Relaxed crystal structures

Ge2SeS (Pmc21), relaxed in r2SCAN+rVV10:
{"group": "Pmc2_1", "cell": {"a": 3.728, "b": 5.765, "c": 8.261}, "sites": [["Ge", "2a", 0, 0.7272, 0.146], ["Ge", "2b", 0.5, 0.2043, 0.3779], ["S", "2a", 0, 0.1352, 0.1918], ["Se", "2b", 0.5, 0.6393, 0.3471]]}

Ge2SeS (Pmc21), relaxed in rev-vdW-DF2:
{"group": "Pmc2_1", "cell": {"a": 3.752, "b": 5.786, "c": 8.344}, "sites": [["Ge", "2a", 0, 0.7229, 0.146], ["Ge", "2b", 0.5, 0.1997, 0.3723], ["S", "2a", 0, 0.1388, 0.1849], ["Se", "2b", 0.5, 0.6432, 0.3493]]}

As2SeS (Pc), relaxed in r2SCAN+rVV10:
{"group": "Pc", "cell": {"a": 4.583, "b": 6.911, "c": 6.626, "beta": 88.63}, "sites": [["As", "2a", 0.57, 0.0819, 0], ["S", "2a", 0.267, 0.0686, 0.2746], ["As", "2a", 0.3892, 0.4072, 0.907], ["Se", "2a", 0.7146, 0.4152, 0.6204]]}

As2SeS (P1), relaxed in rev-vdW-DF2:
{"group": "P1", "cell": {"a": 6.393, "b": 13.284, "c": 6.628, "alpha": 32.09, "beta": 79.98, "gamma": 75.28}, "sites": [["As", "1a", 0.4286, 0.1429, 0], ["As", "1a", 0.8605, 0.3078, -0.0371], ["As", "1a", 0.7289, 0.5811, -0.0006], ["As", "1a", 0.1326, 0.7183, -0.0045], ["As", "1a", 0.5811, 0.8671, -0.0033], ["As", "1a", 0.4881, 0.56, 0.3822], ["S", "1a", 0.9258, 0.7256, 0.3097], ["Se", "1a", 0.7923, 0.009, 0.3107], ["Se", "1a", 0.6381, 0.2991, 0.323], ["S", "1a", 0.371, 0.8581, 0.3361], ["Se", "1a", 0.2115, 0.153, 0.3294], ["S", "1a", 0.0672, 0.437, 0.329]]}

As2SeS (P1), relaxed in r2SCAN+rVV10:
{"group": "P1", "cell": {"a": 6.244, "b": 12.945, "c": 6.826, "alpha": 35.09, "beta": 80.64, "gamma": 75.9}, "sites": [["As", "1a", 0.4286, 0.1429, 0], ["As", "1a", 0.8608, 0.3005, -0.0319], ["As", "1a", 0.736, 0.5635, 0.0369], ["As", "1a", 0.1484, 0.6946, 0.0317], ["As", "1a", 0.5712, 0.8601, 0.0163], ["As", "1a", 0.4884, 0.5596, 0.3757], ["Se", "1a", 0.9348, 0.7447, 0.2836], ["S", "1a", 0.7557, 0.0398, 0.272], ["Se", "1a", 0.6418, 0.3023, 0.2992], ["S", "1a", 0.3822, 0.8603, 0.3286], ["S", "1a", 0.1944, 0.155, 0.2757], ["Se", "1a", 0.0797, 0.4017, 0.3776]]}

As2SeS (Pc), relaxed in rev-vdW-DF2:
{"group": "Pc", "cell": {"a": 4.454, "b": 6.864, "c": 6.721, "beta": 88.63}, "sites": [["As", "2a", 0.57, 0.079, 0], ["S", "2a", 0.2532, 0.0723, 0.2738], ["As", "2a", 0.3862, 0.4105, 0.9031], ["Se", "2a", 0.7277, 0.41, 0.6171]]}

As2SeS (C2/c), relaxed in r2SCAN+rVV10:
{"group": "C2/c", "cell": {"a": 9.987, "b": 9.51, "c": 8.983, "beta": 101.63}, "sites": [["As", "8f", -0.0018, 0.2067, 0.0515], ["As", "8f", 0.8356, 0.3952, 0.1265], ["Se", "4e", 0, 0.0403, 0.25], ["Se", "4e", 0, 0.5612, 0.25], ["S", "8f", 0.2008, 0.3018, 0.157]]}

As2SeS (P21), relaxed in r2SCAN+rVV10:
{"group": "P2_1", "cell": {"a": 4.582, "b": 6.879, "c": 6.646, "beta": 88.62}, "sites": [["As", "2a", 0.0906, 0.837, 0.8039], ["As", "2a", 0.9118, 0.1641, 0.7112], ["S", "2a", 0.7865, 0.8261, 0.0757], ["Se", "2a", 0.2366, 0.1727, 0.4236]]}
